Relaxed crystal structures

Sm3TlC (Pm-3m), relaxed in r2SCAN:
{"group": "Pm-3m", "cell": {"a": 5.044}, "sites": [["Sm", "3c", 0, 0.5, 0.5], ["Tl", "1a", 0, 0, 0], ["C", "1b", 0.5, 0.5, 0.5]]}

Sm3PbC (Pm-3m), relaxed in r2SCAN:
{"group": "Pm-3m", "cell": {"a": 5.036}, "sites": [["Sm", "3c", 0, 0.5, 0.5], ["Pb", "1a", 0, 0, 0], ["C", "1b", 0.5, 0.5, 0.5]]}

Sm3AlC (Pm-3m), relaxed in r2SCAN:
{"group": "Pm-3m", "cell": {"a": 5.015}, "sites": [["Sm", "3c", 0, 0.5, 0.5], ["Al", "1a", 0, 0, 0], ["C", "1b", 0.5, 0.5, 0.5]]}

Sm3MgC (Pm-3m), relaxed in r2SCAN:
{"group": "Pm-3m", "cell": {"a": 5.111}, "sites": [["Sm", "3c", 0, 0.5, 0.5], ["Mg", "1a", 0, 0, 0], ["C", "1b", 0.5, 0.5, 0.5]]}

Sm3CBi (Pm-3m), relaxed in r2SCAN:
{"group": "Pm-3m", "cell": {"a": 5.036}, "sites": [["Sm", "3c", 0, 0.5, 0.5], ["Bi", "1a", 0, 0, 0], ["C", "1b", 0.5, 0.5, 0.5]]}

Sm3AgC (Pm-3m), relaxed in r2SCAN:
{"group": "Pm-3m", "cell": {"a": 5.017}, "sites": [["Sm", "3c", 0, 0.5, 0.5], ["Ag", "1a", 0, 0, 0], ["C", "1b", 0.5, 0.5, 0.5]]}

SrSm3C (Pm-3m), relaxed in r2SCAN:
{"group": "Pm-3m", "cell": {"a": 5.294}, "sites": [["Sm", "3c", 0, 0.5, 0.5], ["Sr", "1a", 0, 0, 0], ["C", "1b", 0.5, 0.5, 0.5]]}

Sm3SnC (Pm-3m), relaxed in r2SCAN:
{"group": "Pm-3m", "cell": {"a": 5.018}, "sites": [["Sm", "3c", 0, 0.5, 0.5], ["Sn", "1a", 0, 0, 0], ["C", "1b", 0.5, 0.5, 0.5]]}

Sm3CSb (Pm-3m), relaxed in r2SCAN:
{"group": "Pm-3m", "cell": {"a": 4.993}, "sites": [["Sm", "3c", 0, 0.5, 0.5], ["Sb", "1a", 0, 0, 0], ["C", "1b", 0.5, 0.5, 0.5]]}

Sm3InC (Pm-3m), relaxed in r2SCAN:
{"group": "Pm-3m", "cell": {"a": 5.051}, "sites": [["Sm", "3c", 0, 0.5, 0.5], ["In", "1a", 0, 0, 0], ["C", "1b", 0.5, 0.5, 0.5]]}
